Relaxed point defects in Pb2La2O7 (Fd-3m)

Each is one defect in a periodic cell, named by the atoms that it adds and removes. Nearby atoms may have rearranged, and its site needn't be the most stable one. Unless it was free, the lattice is the bulk crystal's, which may come from another functional.

One interstitial Pb atom (La16O56Pb17, charge +3, atomic moments summing to 0.9 μB), loosely relaxed in r2SCAN:
89
Lattice="0 11.0111 0 -11.0111 0 0 0 0 11.0111" pbc="T T T"
Pb -0.011 0.009 0.01
Pb -5.497 5.495 0.008
O -6.871 4.086 0.94
O -1.418 9.643 0.941
O -7.399 1.343 1.342
O -4.183 1.322 1.319
O -9.582 3.792 1.332
O -1.716 6.932 1.331
O -4.164 9.113 1.341
O -6.495 6.841 1.385
O -9.634 6.881 1.372
O -9.675 10.023 1.385
O -0.983 1.451 1.458
O -4.053 4.52 1.451
O -6.893 9.624 1.725
O -1.3 4.203 2.001
La -2.854 10.638 2.647
La -5.874 2.655 2.65
Pb -2.77 2.725 2.731
Pb -10.737 2.752 2.755
La -8.257 5.561 2.777
Pb -2.754 5.772 2.754
Pb -5.582 8.24 2.756
La -10.954 8.259 2.774
Pb -8.274 10.937 2.756
O -9.58 1.331 3.796
O -4.175 6.932 3.794
O -6.867 0.943 4.085
O -6.876 4.114 4.112
O -6.908 7.265 4.137
O -9.251 9.609 4.136
O -4.56 9.644 4.086
O -1.393 9.64 4.116
O -1.297 2.002 4.208
O -9.934 4.157 4.156
O -3.509 4.199 4.201
O -1.351 6.581 4.155
O -4.047 1.45 4.523
O -9.631 6.888 4.533
Pb -5.495 0.009 5.494
Pb -11.004 5.513 5.515
La -5.527 5.515 5.516
Pb -8.261 8.256 5.528
La -10.995 10.995 5.517
La -8.255 2.777 5.562
La -2.732 8.254 5.567
Pb -2.753 2.753 5.776
O -6.877 9.639 6.469
O -1.352 4.156 6.582
O -6.495 1.384 6.842
O -4.121 10.021 6.842
O -1.712 1.332 6.936
O -9.635 1.374 6.885
O -4.174 3.793 6.935
O -9.63 4.531 6.889
O -7.26 6.876 6.876
O -4.14 6.88 6.883
O -0.973 6.887 6.888
O -9.641 9.257 6.876
O -6.908 4.137 7.265
O -1.368 9.611 7.263
Pb -5.582 2.755 8.24
La -5.543 8.238 8.234
Pb -2.75 10.935 8.241
La -8.283 10.972 8.232
La -10.96 2.78 8.263
Pb -8.261 5.528 8.257
La -2.729 5.562 8.257
Pb -10.989 8.256 8.256
O -4.163 1.343 9.113
O -9.641 6.875 9.256
O -1.418 0.943 9.646
O -6.894 1.726 9.622
O -9.251 4.136 9.61
O -4.562 4.088 9.643
O -1.393 4.119 9.644
O -6.878 6.472 9.639
O -1.369 7.264 9.608
O -10.047 9.639 9.638
O -6.905 9.614 9.616
O -3.779 9.624 9.624
O -9.676 1.385 10.02
O -4.122 6.842 10.019
La -2.853 2.653 10.637
Pb -8.276 2.754 10.936
Pb -2.75 8.241 10.934
La -5.568 10.95 10.947
La -10.997 5.519 10.993
La -8.286 8.232 10.974

O in place of one La atom (La15O57Pb16, charge +1), loosely relaxed in r2SCAN:
88
Lattice="0 11.0111 0 -11.0111 0 0 0 0 11.0111" pbc="T T T"
Pb -11.001 0.025 0.009
La -5.5 0.014 0.03
La -2.722 2.768 0.017
La -10.96 5.528 0.043
La -8.254 8.284 0.039
Pb -8.239 2.787 0.057
O -1.364 9.664 0.995
O -6.818 4.147 1.052
O -4.08 4.569 1.301
O -1.708 6.918 1.324
O -4.12 9.287 1.35
O -7.242 1.434 1.444
O -4.116 1.416 1.396
O -0.973 1.417 1.369
O -9.569 6.891 1.446
O -6.45 6.903 1.372
O -9.618 10.052 1.393
O -9.553 3.791 1.456
O -1.277 4.173 1.693
O -6.849 9.698 1.723
La -2.721 0.016 2.731
Pb -2.696 5.541 2.692
Pb -5.483 8.29 2.744
Pb -8.221 0.031 2.783
Pb -10.956 2.781 2.757
La -5.397 2.784 2.794
La -8.183 5.628 2.842
La -10.968 8.288 2.756
O -3.909 7.078 3.577
O -9.566 1.431 3.76
O -3.367 3.837 3.779
O -7.064 7.514 3.94
O -1.256 1.676 4.122
O -1.338 6.492 4.118
O -4.503 9.681 4.119
O -6.831 1.044 4.165
O -9.98 4.147 4.184
O -1.405 9.6 4.157
O -9.273 9.699 4.162
O -6.615 4.31 4.515
O -4.087 1.377 4.587
O -9.643 6.907 4.563
O -5.446 5.159 4.928
Pb -2.633 2.738 5.404
La -2.738 8.279 5.356
La -10.972 0.005 5.508
Pb -0.014 5.529 5.518
Pb -8.259 8.283 5.524
Pb -5.483 11.009 5.53
La -8.244 2.779 5.619
O -5.185 5.11 6.269
O -1.465 4.158 6.519
O -6.888 9.669 6.51
O -4.294 3.908 6.717
O -9.628 1.406 6.904
O -6.444 1.36 6.923
O -1.816 1.427 6.898
O -9.729 4.566 6.937
O -1.106 6.902 6.877
O -9.654 9.276 6.891
O -4.131 9.87 6.879
O -7.408 7.04 7.063
O -1.367 9.671 7.255
O -7.241 3.825 7.608
Pb -2.767 10.996 8.241
La -8.278 0.017 8.291
Pb -5.596 2.74 8.346
La -10.994 2.762 8.302
Pb -8.308 5.532 8.299
La -2.684 5.511 8.328
La -5.655 8.269 8.267
Pb -0.009 8.288 8.254
O -4.113 1.424 9.188
O -9.677 6.912 9.289
O -4.505 4.164 9.548
O -1.38 0.997 9.629
O -1.416 4.206 9.597
O -1.416 7.303 9.592
O -6.853 9.596 9.599
O -10.018 9.662 9.646
O -3.752 9.666 9.636
O -6.882 1.689 9.744
O -9.3 4.171 9.73
O -6.89 6.49 9.665
O -4.131 6.901 9.916
O -9.637 1.419 10.05
Pb -5.496 5.527 11.001
Pb -2.755 8.291 11.001

O in place of one La atom (La15O57Pb16, charge -1), loosely relaxed in r2SCAN:
88
Lattice="0 11.0111 0 -11.0111 0 0 0 0 11.0111" pbc="T T T"
Pb -8.245 2.777 0.032
Pb -5.538 5.482 0.019
La -0.015 5.515 0.002
La -5.507 11.006 0.003
O -1.39 9.632 0.978
O -6.884 4.136 1.135
O -4.125 4.509 1.345
O -6.514 6.896 1.347
O -1.717 6.87 1.335
O -4.15 9.303 1.337
O -7.273 1.372 1.352
O -4.149 1.416 1.428
O -1.009 1.374 1.362
O -9.647 3.748 1.356
O -9.602 6.871 1.427
O -9.648 10.013 1.362
O -1.355 4.137 1.715
O -6.883 9.663 1.718
Pb -0.016 2.76 2.726
Pb -2.742 5.505 2.723
Pb -5.516 8.278 2.725
Pb -8.26 11.005 2.725
La -5.388 2.809 2.828
La -8.213 5.63 2.828
La -0.03 8.257 2.752
La -2.763 10.989 2.754
O -3.972 7.047 3.494
O -9.623 1.397 3.686
O -3.525 3.93 3.934
O -7.088 7.491 3.939
O -6.899 1.029 4.113
O -1.336 1.719 4.125
O -9.991 4.122 4.113
O -1.364 6.454 4.113
O -1.411 9.608 4.11
O -9.302 9.685 4.124
O -4.567 9.655 4.115
O -4.139 1.367 4.537
O -6.755 4.243 4.528
O -9.653 6.882 4.537
La -2.86 8.161 5.446
Pb -5.527 0.015 5.494
La -8.376 2.645 5.467
Pb -2.712 2.724 5.491
Pb -11.006 5.494 5.492
Pb -8.298 8.311 5.491
La -0.071 10.952 5.522
O -6.218 4.872 5.758
O -1.324 4.097 6.46
O -6.926 9.701 6.459
O -1.734 1.321 6.87
O -9.662 1.36 6.88
O -6.541 1.411 6.882
O -6.818 4.215 6.94
O -9.612 4.484 6.88
O -0.954 6.841 6.878
O -9.703 9.292 6.868
O -4.181 10.068 6.879
O -4.026 6.996 7.008
O -3.871 3.474 7.104
O -7.559 7.167 7.12
O -1.424 9.6 7.259
Pb -5.44 2.68 8.234
La -2.825 5.481 8.197
Pb -8.347 5.582 8.236
La -5.541 8.198 8.198
La -0.029 2.733 8.266
Pb -0.042 8.254 8.25
La -8.288 10.994 8.267
Pb -2.77 10.98 8.252
O -4.136 1.314 9.316
O -9.711 6.885 9.32
O -1.38 0.976 9.62
O -6.903 1.847 9.589
O -9.18 4.118 9.59
O -4.614 4.111 9.624
O -1.372 4.115 9.642
O -6.912 6.404 9.626
O -1.415 7.277 9.617
O -10.045 9.643 9.618
O -3.747 9.608 9.62
O -6.905 9.651 9.643
O -9.636 1.387 10.052
O -4.169 6.855 10.071
La -2.76 2.754 11.007
Pb -2.778 8.242 11.001
La -8.267 8.265 11.006
Pb -0.013 11.009 11.005

O in place of one La atom (La15O57Pb16, charge -3), loosely relaxed in r2SCAN:
88
Lattice="0 11.0111 0 -11.0111 0 0 0 0 11.0111" pbc="T T T"
O -6.897 4.112 0.942
O -1.4 9.611 0.958
O -1.005 1.352 1.348
O -4.144 4.493 1.343
O -6.517 6.867 1.343
O -1.741 6.851 1.324
O -4.16 9.27 1.324
O -9.66 10.006 1.348
O -7.307 1.362 1.36
O -4.146 1.36 1.353
O -9.647 3.704 1.361
O -9.653 6.868 1.353
O -1.363 4.113 1.696
O -6.901 9.646 1.696
Pb -0.014 2.734 2.729
Pb -2.754 5.482 2.71
La -0.017 8.226 2.724
Pb -5.53 8.257 2.711
Pb -8.277 10.997 2.731
La -2.786 10.995 2.721
La -5.485 2.811 2.809
La -8.2 5.53 2.805
O -3.956 7.055 3.466
O -9.65 1.361 3.697
O -3.533 3.928 3.925
O -7.079 7.475 3.929
O -7.03 3.985 3.982
O -6.897 0.942 4.11
O -1.364 1.701 4.108
O -10.067 4.115 4.109
O -1.376 6.463 4.096
O -9.31 9.645 4.107
O -4.546 9.636 4.095
O -1.409 9.604 4.092
O -4.145 1.347 4.488
O -9.664 6.866 4.487
La -2.828 8.181 5.385
Pb -2.755 2.713 5.48
La -8.203 2.805 5.522
Pb -0.006 5.48 5.476
Pb -8.298 8.255 5.478
Pb -5.532 11.004 5.475
La -0.017 10.992 5.485
O -1.378 4.101 6.457
O -6.91 9.632 6.459
O -4.303 6.707 6.709
O -1.74 1.326 6.847
O -0.926 6.839 6.835
O -9.683 9.269 6.847
O -4.172 10.084 6.835
O -6.517 1.346 6.864
O -9.655 1.358 6.868
O -9.665 4.491 6.864
O -3.957 3.471 7.051
O -7.54 7.052 7.05
O -1.371 9.64 7.256
O -7.083 3.927 7.475
O -3.434 7.577 7.575
La -0.024 2.733 8.227
La -2.824 5.386 8.181
La -5.627 8.185 8.183
Pb -0.031 8.226 8.225
La -8.278 10.989 8.223
Pb -2.784 10.98 8.225
Pb -5.529 2.711 8.254
Pb -8.3 5.482 8.253
O -4.161 1.326 9.27
O -9.684 6.85 9.268
O -1.398 0.963 9.607
O -6.901 1.701 9.644
O -9.309 4.111 9.646
O -4.547 4.101 9.629
O -1.409 4.099 9.604
O -6.909 6.461 9.629
O -1.372 7.257 9.636
O -10.048 9.613 9.607
O -6.913 9.603 9.603
O -3.752 9.639 9.638
O -9.66 1.353 9.999
O -4.173 6.838 10.081
Pb -8.277 2.733 10.997
La -2.783 2.727 10.99
Pb -5.533 5.478 11.002
La -0.018 5.489 10.988
La -8.281 8.225 10.989
Pb -2.784 8.227 10.976
La -5.524 10.991 10.989
Pb -0.028 10.983 10.98

O in place of one La atom (La15O57Pb16, charge -2, atomic moments summing to 0.9 μB), loosely relaxed in r2SCAN:
88
Lattice="0 11.0111 0 -11.0111 0 0 0 0 11.0111" pbc="T T T"
O -6.894 4.115 0.939
O -1.398 9.612 0.958
O -4.146 1.358 1.349
O -1.004 1.354 1.346
O -4.141 4.498 1.34
O -1.746 6.848 1.325
O -9.654 6.866 1.35
O -6.513 6.869 1.34
O -4.163 9.264 1.326
O -9.657 10.008 1.345
O -7.306 1.36 1.363
O -9.649 3.704 1.364
O -1.366 4.111 1.701
O -6.902 9.643 1.7
Pb -0.013 2.73 2.73
Pb -2.752 5.481 2.71
La -0.014 8.231 2.719
Pb -5.531 8.258 2.71
Pb -8.28 10.997 2.731
La -2.782 10.996 2.717
La -5.486 2.807 2.81
La -8.205 5.525 2.807
O -3.947 7.064 3.467
O -9.647 1.364 3.7
O -3.534 3.93 3.921
O -7.08 7.475 3.923
O -7.037 3.976 3.973
O -6.898 0.937 4.114
O -1.364 1.703 4.108
O -10.073 4.113 4.114
O -1.381 6.461 4.099
O -9.306 9.646 4.107
O -4.55 9.63 4.099
O -1.409 9.603 4.09
O -4.143 1.341 4.491
O -9.67 6.868 4.491
La -2.824 8.186 5.396
Pb -2.757 2.714 5.48
La -8.208 2.801 5.509
Pb -0.006 5.48 5.476
Pb -8.296 8.255 5.48
Pb -5.531 11.005 5.475
La -0.018 10.991 5.481
O -1.369 4.099 6.457
O -6.911 9.641 6.457
O -4.297 6.715 6.715
O -1.745 1.327 6.849
O -0.924 6.841 6.832
O -4.17 10.087 6.831
O -9.656 1.357 6.869
O -6.514 1.353 6.861
O -9.658 4.496 6.86
O -9.683 9.264 6.85
O -3.962 3.478 7.051
O -7.533 7.047 7.05
O -1.371 9.64 7.252
O -7.095 3.916 7.476
O -3.429 7.584 7.582
La -0.026 2.728 8.231
La -2.822 5.392 8.18
La -5.622 8.191 8.181
Pb -0.033 8.23 8.225
La -8.283 10.986 8.228
Pb -2.78 10.978 8.226
Pb -5.525 2.711 8.253
Pb -8.3 5.484 8.253
O -4.159 1.33 9.263
O -9.681 6.851 9.262
O -1.401 0.96 9.61
O -6.897 1.708 9.642
O -9.303 4.114 9.643
O -4.552 4.097 9.635
O -1.41 4.098 9.604
O -6.914 6.457 9.635
O -1.369 7.257 9.635
O -10.051 9.61 9.609
O -6.915 9.603 9.604
O -3.753 9.643 9.636
O -9.66 1.351 10
O -4.176 6.835 10.082
Pb -8.279 2.731 11
La -2.776 2.722 10.991
Pb -5.533 5.477 11.003
La -0.02 5.485 10.988
La -8.289 8.231 10.989
Pb -2.781 8.23 10.974
La -5.525 10.989 10.987
Pb -0.028 10.984 10.981

O in place of one Pb atom (La16O57Pb15, charge -2), loosely relaxed in r2SCAN:
88
Lattice="0 11.0111 0 -11.0111 0 0 0 0 11.0111" pbc="T T T"
La -5.53 0.007 0.003
La -2.689 2.667 0.009
Pb -8.23 2.757 0.042
Pb -5.482 5.526 0.003
La -0.03 5.505 0.011
Pb -2.695 8.333 0.042
O -10.248 0.32 0.309
O -6.894 4.165 0.976
O -9.433 10.355 0.982
O -1.815 6.802 1.316
O -4.235 9.26 1.328
O -1.438 9.505 1.291
O -7.192 1.426 1.424
O -4.202 1.365 1.365
O -9.646 3.715 1.372
O -4.156 4.508 1.4
O -9.645 6.919 1.366
O -6.485 6.857 1.387
O -1.333 1.527 1.525
O -1.318 4.244 1.808
O -6.98 9.585 1.76
La -2.686 0.009 2.664
Pb -0.064 2.716 2.716
La -8.284 5.508 2.743
Pb -2.776 5.511 2.749
La -0.106 8.245 2.73
Pb -5.53 8.268 2.736
Pb -8.233 0.043 2.753
La -5.486 2.754 2.754
O -9.648 1.371 3.712
O -4.14 6.897 3.728
O -9.269 9.578 3.954
O -10.072 4.107 4.107
O -6.911 4.128 4.13
O -1.396 6.523 4.135
O -6.888 7.252 4.118
O -6.893 0.978 4.161
O -1.32 1.803 4.241
O -3.739 4.154 4.155
O -4.563 9.606 4.159
O -1.394 9.637 4.205
O -4.156 1.401 4.508
O -9.626 6.83 4.503
Pb -8.277 8.247 5.449
Pb -5.482 0.003 5.524
La -0.026 0.014 5.506
La -8.288 2.742 5.509
Pb -2.774 2.749 5.512
La -5.531 5.501 5.497
Pb -0.016 5.494 5.497
La -2.762 8.29 5.537
O -1.395 4.132 6.526
O -6.897 9.62 6.458
O -9.709 9.223 6.699
O -1.812 1.315 6.802
O -9.625 4.503 6.832
O -9.646 1.369 6.924
O -6.485 1.386 6.855
O -4.139 3.729 6.897
O -7.303 6.88 6.878
O -4.146 6.871 6.873
O -0.975 6.885 6.887
O -4.116 10.045 6.924
O -6.886 4.121 7.249
O -1.365 9.644 7.326
Pb -8.275 5.452 8.245
La -8.281 10.905 8.242
Pb -2.698 0.043 8.332
Pb -5.531 2.738 8.266
La -0.106 2.729 8.254
La -2.757 5.534 8.292
Pb -10.973 8.261 8.26
La -5.48 8.264 8.264
O -9.708 6.7 9.222
O -4.238 1.329 9.259
O -9.674 9.426 9.42
O -1.443 1.293 9.506
O -6.98 1.763 9.583
O -9.267 3.961 9.579
O -4.563 4.162 9.604
O -1.395 4.201 9.64
O -6.895 6.465 9.617
O -1.365 7.324 9.642
O -6.802 9.611 9.611
O -3.69 9.659 9.659
O -4.116 6.925 10.046
O -9.459 1.014 10.336
La -8.287 8.242 10.904

O in place of one Pb atom (La16O57Pb15, charge -4), loosely relaxed in r2SCAN:
88
Lattice="0 11.0111 0 -11.0111 0 0 0 0 11.0111" pbc="T T T"
Pb -2.73 8.318 0.038
O -6.923 4.139 0.916
O -9.783 9.378 1.209
O -1.819 6.793 1.311
O -4.305 9.232 1.285
O -1.583 9.509 1.327
O -9.811 10.804 1.301
O -7.202 1.444 1.377
O -4.19 1.376 1.361
O -9.642 3.649 1.368
O -4.172 4.515 1.395
O -9.641 6.769 1.366
O -6.5 6.845 1.379
O -1.305 1.519 1.49
O -6.971 9.649 1.745
O -1.325 4.226 1.801
La -2.683 0.024 2.671
Pb -0.051 2.694 2.707
La -5.513 2.761 2.712
La -8.3 5.476 2.713
Pb -2.773 5.507 2.745
La -0.096 8.25 2.712
Pb -5.562 8.281 2.724
Pb -8.264 0.078 2.751
O -4.158 6.899 3.709
O -9.625 1.456 3.816
O -9.26 9.644 4.045
O -6.878 1.004 4.128
O -10.092 4.144 4.086
O -6.888 4.138 4.121
O -3.749 4.148 4.137
O -6.901 7.267 4.107
O -4.565 9.623 4.135
O -1.353 1.786 4.199
O -1.445 6.499 4.172
O -1.401 9.636 4.212
O -4.164 1.421 4.521
O -9.626 6.843 4.512
Pb -5.495 0.02 5.511
La -0.003 0.026 5.484
La -8.296 2.761 5.499
Pb -2.756 2.76 5.506
La -5.519 5.514 5.484
Pb -0.017 5.508 5.502
Pb -8.285 8.277 5.451
La -2.757 8.29 5.524
O -6.866 9.618 6.436
O -1.418 4.173 6.49
O -9.716 9.236 6.712
O -1.791 1.336 6.799
O -9.644 1.379 6.829
O -6.491 1.418 6.843
O -9.617 4.513 6.838
O -4.131 3.755 6.877
O -7.294 6.898 6.852
O -4.145 6.883 6.869
O -0.962 6.911 6.896
O -4.111 10.062 6.894
O -6.87 4.149 7.255
O -1.379 9.649 7.31
Pb -5.504 2.759 8.249
Pb -8.266 5.503 8.231
La -8.336 0.015 8.324
Pb -2.701 0.049 8.309
La -0.006 2.664 8.349
La -2.734 5.535 8.274
Pb -10.971 8.318 8.28
La -5.487 8.3 8.252
O -4.215 1.331 9.211
O -9.694 6.792 9.185
O -9.688 9.512 9.429
O -1.485 1.256 9.529
O -4.519 4.17 9.59
O -1.387 4.194 9.625
O -6.834 6.49 9.559
O -1.372 7.337 9.637
O -6.809 9.63 9.608
O -3.701 9.646 9.628
O -9.521 1.506 9.712
O -6.814 1.792 9.654
O -9.212 4.221 9.679
O -4.114 6.91 10.045
La -8.296 8.23 10.899
La -5.531 0.019 10.998
Pb -8.308 2.692 10.958
La -2.667 2.667 11.005
Pb -5.505 5.504 10.993
La -0.01 5.507 11.001

O in place of one Pb atom (La16O57Pb15, charge -1, atomic moments summing to 0.9 μB), loosely relaxed in r2SCAN:
88
Lattice="0 11.0111 0 -11.0111 0 0 0 0 11.0111" pbc="T T T"
La -5.514 0.003 0
Pb -5.475 5.53 0.008
La -0.027 5.507 0.005
Pb -2.698 8.326 0.038
Pb -8.212 2.785 0.052
O -10.378 0.246 0.24
O -6.879 4.171 0.996
O -9.568 10.389 1.003
O -1.798 6.794 1.322
O -4.248 9.256 1.324
O -1.453 9.516 1.284
O -7.215 1.422 1.42
O -4.158 1.376 1.374
O -9.637 3.726 1.373
O -4.152 4.517 1.399
O -9.645 6.922 1.364
O -6.485 6.873 1.382
O -1.158 1.464 1.463
O -1.368 4.165 1.795
O -7.014 9.605 1.753
Pb -0.032 2.748 2.748
La -0.109 8.235 2.729
Pb -5.533 8.273 2.739
La -2.698 10.994 2.675
Pb -8.213 0.054 2.784
La -5.47 2.766 2.765
La -8.272 5.527 2.75
Pb -2.777 5.51 2.751
O -9.637 1.374 3.724
O -4.136 6.903 3.73
O -9.264 9.586 3.94
O -10.053 4.12 4.117
O -6.903 4.135 4.136
O -1.389 6.51 4.128
O -6.885 7.264 4.119
O -4.556 9.626 4.14
O -6.877 0.998 4.169
O -1.367 1.791 4.165
O -3.744 4.154 4.155
O -1.391 9.634 4.205
O -4.151 1.4 4.516
O -9.629 6.842 4.503
Pb -5.473 0.009 5.528
La -0.019 0.01 5.509
La -8.273 2.75 5.527
Pb -2.774 2.751 5.509
La -5.518 5.505 5.504
Pb -0.011 5.506 5.506
Pb -8.274 8.246 5.452
La -2.761 8.28 5.539
O -1.389 4.13 6.509
O -6.896 9.627 6.456
O -9.712 9.225 6.69
O -1.796 1.323 6.795
O -9.63 4.504 6.842
O -9.643 1.369 6.929
O -6.485 1.381 6.872
O -4.134 3.73 6.903
O -7.302 6.884 6.883
O -4.141 6.875 6.878
O -0.976 6.891 6.89
O -4.109 10.043 6.918
O -6.884 4.122 7.261
O -1.357 9.65 7.327
La -0.112 2.734 8.24
Pb -8.273 5.455 8.245
La -8.271 10.894 8.216
Pb -2.699 0.039 8.325
Pb -5.534 2.74 8.271
La -2.755 5.536 8.283
Pb -10.973 8.264 8.263
La -5.469 8.268 8.265
O -9.713 6.689 9.224
O -4.247 1.326 9.256
O -9.647 9.417 9.415
O -1.455 1.284 9.517
O -7.014 1.753 9.602
O -9.263 3.943 9.586
O -4.558 4.144 9.622
O -1.393 4.201 9.636
O -6.896 6.462 9.626
O -1.358 7.326 9.648
O -6.798 9.617 9.616
O -3.69 9.661 9.66
O -4.109 6.92 10.042
O -9.58 1.019 10.379
La -8.275 8.218 10.898
La -2.698 2.679 10.993

O in place of one Pb atom (La16O57Pb15, charge -3, atomic moments summing to 0.9 μB), loosely relaxed in r2SCAN:
88
Lattice="0 11.0111 0 -11.0111 0 0 0 0 11.0111" pbc="T T T"
Pb -2.761 8.297 0.025
O -6.909 4.117 0.932
O -9.894 9.618 0.915
O -1.816 6.802 1.306
O -4.351 9.233 1.274
O -1.618 9.495 1.308
O -7.273 1.384 1.378
O -4.196 1.372 1.36
O -9.64 3.692 1.365
O -4.167 4.516 1.396
O -6.499 6.843 1.366
O -9.638 6.859 1.362
O -1.287 1.534 1.489
O -7.084 9.603 1.737
O -10.147 10.707 1.681
O -1.321 4.242 1.799
La -2.678 0.035 2.679
Pb -0.044 2.721 2.707
La -5.496 2.769 2.72
La -8.299 5.495 2.725
Pb -2.77 5.512 2.74
Pb -5.565 8.276 2.726
La -0.124 8.269 2.686
Pb -8.202 0.077 2.816
O -4.148 6.898 3.709
O -9.599 1.433 3.781
O -9.238 9.62 4.019
O -6.841 1.032 4.148
O -10.07 4.143 4.087
O -6.886 4.148 4.116
O -3.739 4.145 4.131
O -1.406 6.529 4.129
O -6.894 7.265 4.101
O -4.575 9.632 4.119
O -1.325 1.793 4.201
O -1.387 9.637 4.195
O -4.14 1.416 4.525
O -9.626 6.862 4.51
Pb -5.47 0.021 5.526
La -0.008 0.022 5.486
La -8.285 2.769 5.514
Pb -2.74 2.761 5.507
La -5.504 5.514 5.49
Pb -0.01 5.516 5.494
Pb -8.271 8.27 5.464
La -2.743 8.288 5.504
O -6.853 9.616 6.424
O -1.41 4.182 6.476
O -1.777 1.339 6.804
O -9.638 1.373 6.833
O -9.612 4.518 6.827
O -9.672 9.251 6.753
O -6.486 1.398 6.864
O -4.125 3.745 6.875
O -7.278 6.89 6.853
O -4.119 6.881 6.859
O -0.964 6.915 6.883
O -4.09 10.046 6.892
O -6.866 4.138 7.249
O -1.359 9.654 7.306
Pb -8.262 5.49 8.218
La -5.471 8.29 8.226
La -8.34 0.015 8.331
Pb -2.691 0.047 8.308
Pb -5.496 2.754 8.252
La -2.723 5.52 8.268
Pb -10.973 8.306 8.277
La -11.002 2.653 8.357
O -4.211 1.323 9.215
O -9.669 6.798 9.174
O -1.477 1.245 9.533
O -9.718 9.49 9.491
O -4.512 4.164 9.589
O -1.37 4.185 9.63
O -6.843 6.481 9.571
O -1.367 7.33 9.635
O -6.815 9.614 9.597
O -3.708 9.644 9.622
O -6.813 1.802 9.664
O -9.221 4.212 9.663
O -9.521 1.466 9.784
O -4.122 6.901 10.029
La -8.231 8.159 10.867
La -5.532 0.023 10.982
Pb -8.307 2.715 10.959
La -2.672 2.671 11.001
Pb -5.495 5.488 10.991
La -0.016 5.515 10.997

O in place of one Pb atom (La16O57Pb15, charge +1, atomic moments summing to 0.9 μB), loosely relaxed in r2SCAN:
88
Lattice="0 11.0111 0 -11.0111 0 0 0 0 11.0111" pbc="T T T"
La -5.539 0.005 0.005
Pb -5.462 5.525 0.019
La -0.024 5.504 0.006
Pb -2.729 8.318 0.049
Pb -8.2 2.814 0.065
O -9.535 10.241 0.915
O -6.867 4.182 1.025
O -1.785 6.785 1.322
O -4.277 9.255 1.335
O -1.472 9.532 1.261
O -7.246 1.413 1.413
O -4.173 1.368 1.365
O -1.161 1.424 1.419
O -9.637 3.71 1.369
O -4.136 4.517 1.396
O -9.633 6.903 1.377
O -6.488 6.898 1.374
O -1.362 4.095 1.776
O -7.028 9.608 1.805
La -0.095 8.244 2.727
La -2.763 10.963 2.701
Pb -8.201 0.065 2.813
Pb -10.995 2.763 2.764
La -5.471 2.772 2.771
La -8.26 5.532 2.782
Pb -2.763 5.494 2.75
Pb -5.528 8.262 2.772
O -9.638 1.367 3.711
O -4.127 6.891 3.733
O -9.279 9.623 4.015
O -1.361 1.776 4.096
O -10.012 4.133 4.132
O -6.891 4.144 4.146
O -3.731 4.145 4.145
O -1.365 6.488 4.096
O -6.897 7.265 4.127
O -4.546 9.629 4.141
O -6.866 1.022 4.18
O -1.389 9.63 4.192
O -4.136 1.397 4.515
O -9.647 6.888 4.565
Pb -5.461 0.019 5.522
La -0.026 0.008 5.505
La -8.26 2.781 5.532
Pb -2.762 2.75 5.493
La -5.509 5.512 5.509
Pb -0.022 5.498 5.5
Pb -8.271 8.254 5.496
La -2.779 8.269 5.507
O -6.895 9.648 6.433
O -1.366 4.096 6.49
O -1.788 1.32 6.783
O -9.634 1.379 6.902
O -6.487 1.375 6.896
O -4.127 3.734 6.891
O -9.647 4.56 6.89
O -7.279 6.899 6.897
O -4.141 6.883 6.885
O -1.046 6.857 6.859
O -9.631 9.236 6.944
O -4.115 10.043 6.92
O -6.895 4.131 7.263
O -1.358 9.652 7.312
La -0.097 2.725 8.247
Pb -0.065 8.208 8.207
La -8.165 10.999 8.158
Pb -2.731 0.049 8.316
Pb -5.529 2.773 8.261
Pb -8.27 5.498 8.252
La -2.776 5.505 8.271
La -5.472 8.264 8.264
O -9.632 6.944 9.233
O -4.279 1.335 9.255
O -1.476 1.262 9.528
O -7.026 1.806 9.606
O -9.276 4.019 9.625
O -4.548 4.146 9.626
O -1.386 4.192 9.631
O -6.894 6.44 9.645
O -6.865 9.611 9.607
O -1.357 7.313 9.653
O -9.931 9.73 9.717
O -3.703 9.663 9.662
O -4.113 6.92 10.046
O -9.544 0.929 10.229
O -10.229 10.76 10.75
La -2.762 2.702 10.958
La -8.166 8.162 10.996
